Relaxed point defects in AgSnCuZnTe4 (I-4)

Each is one defect in a periodic cell, named by the atoms that it adds and removes. Nearby atoms may have rearranged, and its site needn't be the most stable one. Unless it was free, the lattice is the bulk crystal's, which may come from another functional.

Cu in place of one Zn atom (Ag12Cu13Sn12Te48Zn11, charge -1), relaxed in r2SCAN:
96
Lattice="-9.4021 -9.4021 -6.1906 9.4021 -9.4021 -6.1906 6.2681 -6.2681 12.3812" pbc="T T T"
Te 1.521 -17.209 -10.689
Cu -0.005 -15.665 -9.271
Te -1.534 -17.197 -7.858
Te 1.537 -14.148 -7.851
Sn 0.052 -18.778 -6.164
Ag 3.114 -15.707 -6.161
Ag -3.113 -15.634 -6.167
Sn -0.054 -12.561 -6.167
Sn -6.262 -12.536 -6.198
Sn 6.265 -12.539 -6.189
Ag 3.126 -9.408 -6.181
Te 4.653 -20.339 -4.501
Te 4.644 -14.075 -4.498
Te -4.648 -11 -4.507
Te 1.596 -11.005 -4.516
Te 7.88 -10.994 -4.502
Te -1.612 -7.81 -4.5
Te 4.663 -7.819 -4.495
Te 1.57 -17.215 -4.445
Te -1.568 -14.125 -4.446
Cu 3.116 -18.78 -3.117
Cu 0.002 -15.672 -3.094
Zn 6.251 -15.68 -3.094
Cu -3.117 -12.563 -3.119
Cu 3.113 -12.541 -3.076
Cu 9.402 -12.537 -3.091
Zn -6.262 -9.409 -3.1
Zn 0 -9.421 -3.096
Zn 6.286 -9.4 -3.07
Cu -3.141 -6.266 -3.091
Cu 3.135 -6.269 -3.092
Te 1.549 -14.099 -1.753
Te 1.592 -20.317 -1.695
Te 4.668 -17.277 -1.677
Te -1.544 -17.243 -1.75
Te -4.665 -14.07 -1.677
Te 7.851 -14.064 -1.692
Te -1.589 -11.034 -1.692
Te 4.674 -11.011 -1.689
Te 10.952 -11.014 -1.69
Te -4.682 -7.792 -1.685
Te 1.583 -7.795 -1.692
Te -1.588 -4.747 -1.688
Te 4.687 -4.742 -1.695
Ag 6.265 -18.8 -0.005
Sn 9.402 -15.674 -0.004
Sn 3.107 -15.621 -0.035
Ag 0.037 -12.565 -0.024
Ag -6.257 -12.54 -0.005
Ag 6.269 -12.527 0.005
Sn -3.13 -9.412 -0.011
Sn 3.136 -9.395 0.001
Ag -0.001 -6.273 0.004
Ag 0.003 -0.002 0.001
Te 4.743 -20.398 1.686
Te 1.524 -17.204 1.661
Te 7.792 -17.214 1.693
Te -1.53 -14.137 1.667
Te 4.745 -14.127 1.684
Te 11.012 -14.127 1.684
Te 1.519 -10.945 1.681
Te 7.797 -10.93 1.675
Te -1.531 -7.862 1.686
Te 4.758 -7.861 1.688
Te 1.528 -4.677 1.685
Zn 3.13 -18.784 3.074
Zn 9.383 -18.821 3.116
Cu -0.001 -15.673 3.081
Cu 6.269 -15.664 3.098
Cu 12.532 -15.668 3.101
Zn -3.134 -12.543 3.071
Zn 3.144 -12.53 3.084
Zn 9.403 -12.518 3.081
Cu -0.003 -9.404 3.095
Cu 6.287 -9.387 3.119
Zn 3.153 -6.264 3.099
Te -1.545 -17.196 4.496
Te 4.726 -17.191 4.492
Te 10.985 -17.196 4.502
Te 1.547 -14.149 4.491
Te 7.82 -14.14 4.501
Te 14.083 -14.145 4.503
Te -1.55 -10.931 4.498
Te 4.723 -10.919 4.501
Te 1.548 -7.88 4.499
Ag 3.138 -15.668 6.185
Sn -0.001 -12.545 6.182
Sn 6.266 -12.534 6.187
Sn 12.529 -12.534 6.186
Ag 3.131 -9.406 6.198
Ag 9.367 -9.382 6.162
Sn 6.298 -6.319 6.157
Te 1.598 -10.995 7.88
Te 7.883 -10.995 7.874
Te 4.655 -7.806 7.88
Zn 6.264 -9.404 9.276

One Cu vacancy (Ag12Cu11Sn12Te48Zn12, charge -1), relaxed in r2SCAN:
95
Lattice="-9.4021 -9.4021 -6.1906 9.4021 -9.4021 -6.1906 6.2681 -6.2681 12.3812" pbc="T T T"
Ag 0.054 -18.734 -12.31
Te 1.505 -17.114 -10.607
Te -1.454 -17.181 -7.96
Te 1.444 -14.161 -7.955
Ag 3.066 -15.603 -6.251
Sn 0.037 -12.534 -6.218
Sn 6.265 -12.529 -6.177
Ag -3.136 -9.403 -6.176
Ag 3.138 -9.403 -6.184
Te 4.65 -20.346 -4.494
Te 1.592 -17.263 -4.535
Te -1.608 -14.072 -4.537
Te 4.64 -14.091 -4.515
Te -4.667 -11 -4.497
Te 1.604 -10.984 -4.498
Te 7.868 -10.976 -4.495
Te -1.618 -7.799 -4.49
Te 4.65 -7.806 -4.508
Cu 3.113 -18.791 -3.104
Zn -0.014 -15.669 -3.128
Zn 6.246 -15.684 -3.094
Cu -3.13 -12.549 -3.109
Cu 3.125 -12.54 -3.099
Cu 9.392 -12.526 -3.091
Zn -6.317 -9.394 -3.144
Zn -0.005 -9.404 -3.093
Cu -3.156 -6.26 -3.087
Cu 3.136 -6.262 -3.084
Zn 6.273 -9.362 -3.033
Te 1.57 -20.326 -1.703
Te 4.674 -17.301 -1.673
Te -4.685 -14.065 -1.696
Te 1.574 -14.063 -1.696
Te 7.849 -14.067 -1.698
Te -1.6 -11.016 -1.692
Te 4.667 -11.018 -1.688
Te 10.944 -11.019 -1.67
Te -4.705 -7.792 -1.69
Te 1.581 -7.79 -1.682
Te -1.601 -4.744 -1.676
Te 4.691 -4.739 -1.688
Ag 6.331 -6.333 -0.061
Sn 3.124 -21.885 0.026
Sn 3.118 -15.674 -0.009
Sn 9.39 -15.677 0
Ag -0.01 -12.532 0.001
Ag 6.264 -12.546 -0.004
Sn -3.154 -9.402 -0.01
Sn 3.13 -9.406 -0.002
Sn 9.352 -9.401 -0.024
Ag -0.014 -6.273 0.01
Sn 3.135 -3.137 -0.007
Ag 6.2 -18.868 0.062
Te 1.509 -17.202 1.691
Te 7.794 -17.234 1.69
Te -1.543 -14.115 1.695
Te 4.738 -14.139 1.678
Te 11.006 -14.135 1.69
Te 7.784 -10.958 1.696
Te 1.52 -10.943 1.694
Te -1.539 -7.87 1.688
Te 4.749 -7.854 1.668
Te 1.515 -4.673 1.685
Te 4.745 -20.481 1.77
Zn 3.166 -18.805 3.045
Cu -0.02 -15.662 3.104
Cu 6.272 -15.684 3.089
Cu 12.538 -15.657 3.114
Zn -3.156 -12.536 3.131
Zn 3.132 -12.547 3.097
Zn 9.393 -12.55 3.101
Cu -0.016 -9.41 3.108
Cu 6.257 -9.398 3.095
Zn 3.126 -6.276 3.083
Zn 9.385 -18.84 3.168
Te -1.564 -17.179 4.527
Te 4.719 -17.184 4.515
Te 10.994 -17.193 4.506
Te 1.545 -14.151 4.502
Te 7.802 -14.155 4.51
Te 14.065 -14.136 4.542
Te -1.548 -10.934 4.532
Te 4.714 -10.924 4.506
Te 1.541 -7.881 4.5
Te 7.806 -7.874 4.5
Sn -0.008 -12.574 6.217
Sn 6.263 -12.532 6.195
Ag 3.13 -9.395 6.202
Ag 9.396 -9.401 6.191
Sn 6.265 -6.264 6.189
Ag 3.132 -3.142 6.196
Te 1.602 -10.983 7.873
Te 7.873 -10.99 7.886
Te 4.656 -7.802 7.888
Zn 6.263 -9.399 9.308
